Relaxed point defects in CuWO4 (P-1)

Each is one defect in a periodic cell, named by the atoms that it adds and removes. Nearby atoms may have rearranged, and its site needn't be the most stable one. Unless it was free, the lattice is the bulk crystal's, which may come from another functional.

One O vacancy (Cu16O63W16, net moment 0.6 μB), relaxed in r2SCAN+U:
95
Lattice="-9.6805 -4.8645 0.033 0.2853 -9.5792 5.8195 -18.1091 0.1907 5.8673" pbc="T T T"
O -3.37 -2.789 0.731
W -2.19 -1.224 1.057
Cu -9.391 -3.617 1.988
Cu -4.594 -3.619 2.002
O -10.67 -6.85 2.137
O -10.458 -2.01 2.076
O -5.731 -2.033 2.075
O -3.537 -5.274 2.223
O -13.009 -5.286 2.257
O -8.268 -5.218 2.336
O -10.547 -9.195 3.646
O -19.764 -4.305 3.631
O -15.035 -4.269 3.631
O -10.332 -4.327 3.642
O -5.601 -4.343 3.581
Cu -9.164 -1.181 3.713
O -12.887 -7.586 3.796
O -8.139 -7.553 3.806
O -3.407 -7.585 3.786
O -12.604 -2.696 3.78
O -7.927 -2.686 3.821
Cu -13.565 -0.983 3.849
Cu -9.513 -10.863 3.868
Cu -14.001 -5.962 3.906
Cu -9.288 -5.981 3.877
Cu -4.479 -5.962 3.89
O -17.377 -2.797 3.91
W -16.408 -8.432 4.814
W -11.673 -8.37 4.82
W -6.957 -8.369 4.841
W -11.458 -3.514 4.847
W -15.921 -3.218 4.825
W -2.233 -8.399 4.85
W -20.842 -3.469 4.873
O -14.797 -1.826 5.093
O -10.682 -11.71 5.152
O -15.282 -6.863 5.208
O -19.919 -6.835 5.168
O -10.49 -6.812 5.155
O -5.731 -6.83 5.17
O -19.634 -1.956 5.202
O -12.622 -9.851 5.34
O -7.884 -9.858 5.313
O -3.183 -9.874 5.323
O -7.688 -5.009 5.315
O -12.452 -4.95 5.386
O -21.789 -4.949 5.383
O -16.79 -0.098 5.368
O -15.49 -4.559 6.111
O -10.392 -9.303 6.34
O -19.512 -4.482 6.342
O -10.644 -14.182 6.378
O -19.87 -9.316 6.396
O -15.189 -9.284 6.38
O -5.701 -9.309 6.373
O -24.318 -4.367 6.445
O -12.564 -12.321 6.538
O -7.856 -12.319 6.532
O -12.339 -7.451 6.547
O -7.616 -7.473 6.546
O -16.762 -2.466 6.512
O -17.142 -7.506 6.609
O -21.767 -7.439 6.588
W -11.344 -10.777 6.821
W -16.081 -10.801 6.889
W -6.633 -10.794 6.864
W -20.531 -5.905 6.88
W -11.133 -5.926 6.874
W -15.914 -6.137 6.967
W -25.308 -5.809 6.97
Cu -13.762 -13.193 7.843
Cu -8.826 -8.331 7.828
Cu -18.008 -3.437 7.787
O -19.615 -11.599 7.932
Cu -18.337 -8.395 7.892
Cu -13.474 -8.297 7.867
O -19.384 -6.76 7.928
O -24.085 -6.715 7.883
O -14.903 -11.57 7.959
O -12.442 -9.935 8.029
Cu -22.856 -8.219 7.998
O -14.571 -6.667 7.957
O -17.234 -10.024 8.109
O -7.784 -9.996 8.071
O -21.909 -9.948 8.133
O -17.022 -5.197 8.062
O -23.912 -8.964 9.489
O -19.211 -9.037 9.508
O -14.451 -8.939 9.462
O -16.787 -7.391 9.621
O -21.757 -12.236 9.673
Cu -18.169 -10.708 9.726
Cu -22.845 -10.62 9.762
W -25.264 -13.031 10.709
O -24.069 -11.496 11.028
